Relaxed structures: CsCaH3

One point defect at a time was put into strained CsCaH3: H vacancy; Ca vacancy; O interstitial. The perfect cell has 45 atoms. Its lattice was held, and the atoms relaxed.

CsCaH3 (R-3m), under -1% of biaxial strain in the (111) plane (on the ordered crystal's own axes), relaxed in LDA:
{"group": "R-3m", "cell": {"a": 6.256, "c": 7.78}, "sites": [["Ca", "3b", 0, 0, 0.5], ["Cs", "3a", 0, 0, 0], ["H", "9e", 0, 0.5, 0]]}

CsCaH3 (R-3m), under -1% of biaxial strain in the (111) plane (on the ordered crystal's own axes), relaxed in r2SCAN:
{"group": "R-3m", "cell": {"a": 6.256, "c": 8.115}, "sites": [["Ca", "3b", 0, 0, 0.5], ["Cs", "3a", 0, 0, 0], ["H", "9e", 0, 0.5, 0]]}

A neutral H vacancy in CsCaH3 (R-3m), under -1% of biaxial strain in the (111) plane (on the ordered crystal's own axes), 45-atom cell, spin-polarized, relaxed in LDA:
{"group": "P-1", "cell": {"a": 9.984, "b": 9.984, "c": 9.984, "alpha": 65.74, "beta": 65.74, "gamma": 65.74}, "sites": [["Ca", "1g", 0, 0.5, 0.5], ["Ca", "2i", 0.1122, 0.9436, 0.2752], ["Ca", "2i", 0.2224, 0.3881, 0.0562], ["Ca", "2i", 0.3329, 0.833, 0.833], ["Ca", "2i", 0.4454, 0.2773, 0.6113], ["Cs", "1d", 0.5, 0, 0], ["Cs", "2i", 0.056, 0.2228, 0.8886], ["Cs", "2i", 0.169, 0.6613, 0.6693], ["Cs", "2i", 0.2821, 0.1129, 0.4439], ["Cs", "2i", 0.3892, 0.5552, 0.2222], ["H", "1c", 0, 0.5, 0], ["H", "1h", 0.5, 0.5, 0.5], ["H", "2i", 0.055, 0.7227, 0.3894], ["H", "2i", 0.1107, 0.9447, 0.7776], ["H", "2i", 0.1115, 0.4449, 0.2777], ["H", "2i", 0.1661, 0.1661, 0.168], ["H", "2i", 0.2221, 0.8886, 0.0556], ["H", "2i", 0.2225, 0.3887, 0.556], ["H", "2i", 0.2777, 0.6106, 0.9449], ["H", "2i", 0.332, 0.8339, 0.334], ["H", "2i", 0.3345, 0.3311, 0.8346], ["H", "2i", 0.3888, 0.0553, 0.7223], ["H", "2i", 0.443, 0.7767, 0.6116], ["H", "2i", 0.445, 0.2778, 0.1111]]}

A neutral H vacancy in CsCaH3 (R-3m), under -1% of biaxial strain in the (111) plane (on the ordered crystal's own axes), 45-atom cell, spin-polarized, relaxed in r2SCAN:
{"group": "P-1", "cell": {"a": 10.247, "b": 10.247, "c": 10.247, "alpha": 63.85, "beta": 63.85, "gamma": 63.85}, "sites": [["Ca", "1g", 0, 0.5, 0.5], ["Ca", "2i", 0.1114, 0.9439, 0.2764], ["Ca", "2i", 0.2223, 0.3883, 0.0561], ["Ca", "2i", 0.333, 0.8331, 0.8334], ["Ca", "2i", 0.4452, 0.2774, 0.6112], ["Cs", "1d", 0.5, 0, 0], ["Cs", "2i", 0.0559, 0.2226, 0.8888], ["Cs", "2i", 0.1681, 0.6635, 0.6682], ["Cs", "2i", 0.2807, 0.1126, 0.4446], ["Cs", "2i", 0.3891, 0.5553, 0.2222], ["H", "1c", 0, 0.5, 0], ["H", "1h", 0.5, 0.5, 0.5], ["H", "2i", 0.0554, 0.7222, 0.3885], ["H", "2i", 0.1108, 0.9449, 0.7783], ["H", "2i", 0.1114, 0.4446, 0.2778], ["H", "2i", 0.1661, 0.1663, 0.1675], ["H", "2i", 0.2221, 0.8888, 0.0558], ["H", "2i", 0.2226, 0.3889, 0.5557], ["H", "2i", 0.2776, 0.6108, 0.9448], ["H", "2i", 0.3324, 0.8334, 0.3337], ["H", "2i", 0.3342, 0.3318, 0.8342], ["H", "2i", 0.3888, 0.0554, 0.7225], ["H", "2i", 0.4434, 0.7772, 0.6115], ["H", "2i", 0.4449, 0.2779, 0.111]]}

A neutral Ca vacancy in CsCaH3 (R-3m), under -1% of biaxial strain in the (111) plane (on the ordered crystal's own axes), 45-atom cell, spin-polarized, relaxed in LDA:
{"group": "R-3", "cell": {"a": 10.836, "c": 23.34}, "sites": [["Ca", "6c", 0, 0, 0.1667], ["Ca", "18f", 0.0035, 0.3451, 0.3873], ["Cs", "3a", 0, 0, 0], ["Cs", "6c", 0, 0, 0.34], ["Cs", "18f", 0.0002, 0.3197, 0.5524], ["H", "9e", 0, 0.5, 0], ["H", "18f", 0.0001, 0.8245, 0.5588], ["H", "18f", 0.0016, 0.4944, 0.6675], ["H", "18f", 0.0019, 0.1655, 0.7777], ["H", "18f", 0.0026, 0.835, 0.8893]]}

A neutral Ca vacancy in CsCaH3 (R-3m), under -1% of biaxial strain in the (111) plane (on the ordered crystal's own axes), 45-atom cell, spin-polarized, relaxed in r2SCAN:
{"group": "R-3", "cell": {"a": 10.836, "c": 24.345}, "sites": [["Ca", "6c", 0, 0, 0.1666], ["Ca", "18f", 0.0026, 0.3435, 0.3871], ["Cs", "3a", 0, 0, 0], ["Cs", "6c", 0, 0, 0.3367], ["Cs", "18f", 0.0004, 0.3215, 0.5524], ["H", "9e", 0, 0.5, 0], ["H", "18f", 0.0002, 0.1704, 0.44], ["H", "18f", 0.0014, 0.1666, 0.778], ["H", "18f", 0.0015, 0.4954, 0.6672], ["H", "18f", 0.002, 0.8341, 0.8892]]}

A neutral O interstitial in CsCaH3 (R-3m), under -1% of biaxial strain in the (111) plane (on the ordered crystal's own axes), 45-atom cell, relaxed in LDA:
46
Lattice="6.2563 0 -7.7801 -3.1281 5.4181 -7.7801 3.1281 5.4181 7.7801" pbc="T T T"
Ca 3.216 5.446 -11.56
H 3.156 3.609 -10.312
H 1.602 6.31 -10.286
H 4.755 6.349 -10.291
H 1.598 2.74 -7.725
H 4.726 2.698 -7.717
H 0.027 5.452 -7.739
Cs 3.171 5.452 -7.718
H 1.614 8.171 -7.733
H 4.743 8.171 -7.735
Ca 6.288 3.62 -6.424
Ca 0.027 3.65 -6.438
Ca 3.182 9.091 -6.444
H 5.556 1.195 -5.641
O 6.216 1.764 -5.188
H 4.709 4.584 -5.163
Cs -0.006 7.249 -5.155
H 4.769 10.156 -5.241
Cs 3.038 1.902 -5.099
H -1.524 4.495 -5.108
H 1.581 4.574 -5.139
H 3.181 7.297 -5.127
Cs 6.298 7.256 -5.144
Ca 3.16 5.473 -3.849
H 1.604 0.936 -2.563
H 3.16 3.65 -2.561
Cs 6.276 3.612 -2.591
H 7.856 6.337 -2.554
H 1.6 6.357 -2.551
H 0.036 9.045 -2.573
Cs 3.176 9.068 -2.551
Cs 0.038 3.638 -2.531
H 4.727 6.351 -2.547
Ca 3.176 1.846 -1.25
Ca 0.048 7.249 -1.247
Ca 6.292 7.239 -1.242
Cs 0.096 10.816 -0.094
H 1.603 2.761 0.014
H 0.033 5.447 0.04
Cs 3.157 5.446 0.037
H 6.294 5.445 0.033
H 1.618 8.165 0.024
H 1.595 4.547 2.637
H 4.735 4.558 2.632
H 3.145 7.253 2.63
Ca 3.157 5.442 3.918

A neutral O interstitial in CsCaH3 (R-3m), under -1% of biaxial strain in the (111) plane (on the ordered crystal's own axes), 45-atom cell, relaxed in r2SCAN:
46
Lattice="6.2563 0 -8.1148 -3.1281 5.4181 -8.1148 3.1281 5.4181 8.1148" pbc="T T T"
Ca 3.206 5.436 -12.056
H 3.16 3.614 -10.745
H 1.603 6.319 -10.728
H 4.745 6.346 -10.735
H 1.595 2.739 -8.055
H 4.729 2.704 -8.055
H 0.027 5.453 -8.072
H 1.608 8.17 -8.068
H 4.736 8.169 -8.074
Cs 3.165 5.451 -8.049
Ca 6.287 3.642 -6.711
Ca 0.022 3.651 -6.714
Ca 3.176 9.085 -6.724
H 5.644 1.188 -5.896
O 6.232 1.776 -5.404
H 1.581 4.572 -5.361
H 4.705 4.59 -5.386
Cs -0.001 7.251 -5.378
Cs 6.289 7.265 -5.366
H 4.768 10.086 -5.433
Cs 3.06 1.893 -5.313
H -1.521 4.501 -5.324
H 3.171 7.295 -5.349
Ca 3.157 5.473 -4.014
H 1.602 0.934 -2.673
H 3.161 3.648 -2.671
Cs 6.276 3.618 -2.708
H 7.853 6.339 -2.665
H 1.599 6.358 -2.659
H 4.724 6.35 -2.654
H 0.034 9.052 -2.681
Cs 3.171 9.065 -2.662
Cs 0.038 3.639 -2.643
Ca 3.174 1.846 -1.303
Ca 6.289 7.241 -1.293
Ca 0.042 7.25 -1.305
Cs 0.08 10.824 -0.116
H 1.595 2.757 0.012
Cs 3.159 5.45 0.039
H 6.303 5.447 0.041
H 0.034 5.457 0.037
H 1.609 8.165 0.029
H 1.593 4.552 2.749
H 4.731 4.558 2.742
H 3.142 7.254 2.743
Ca 3.154 5.444 4.083
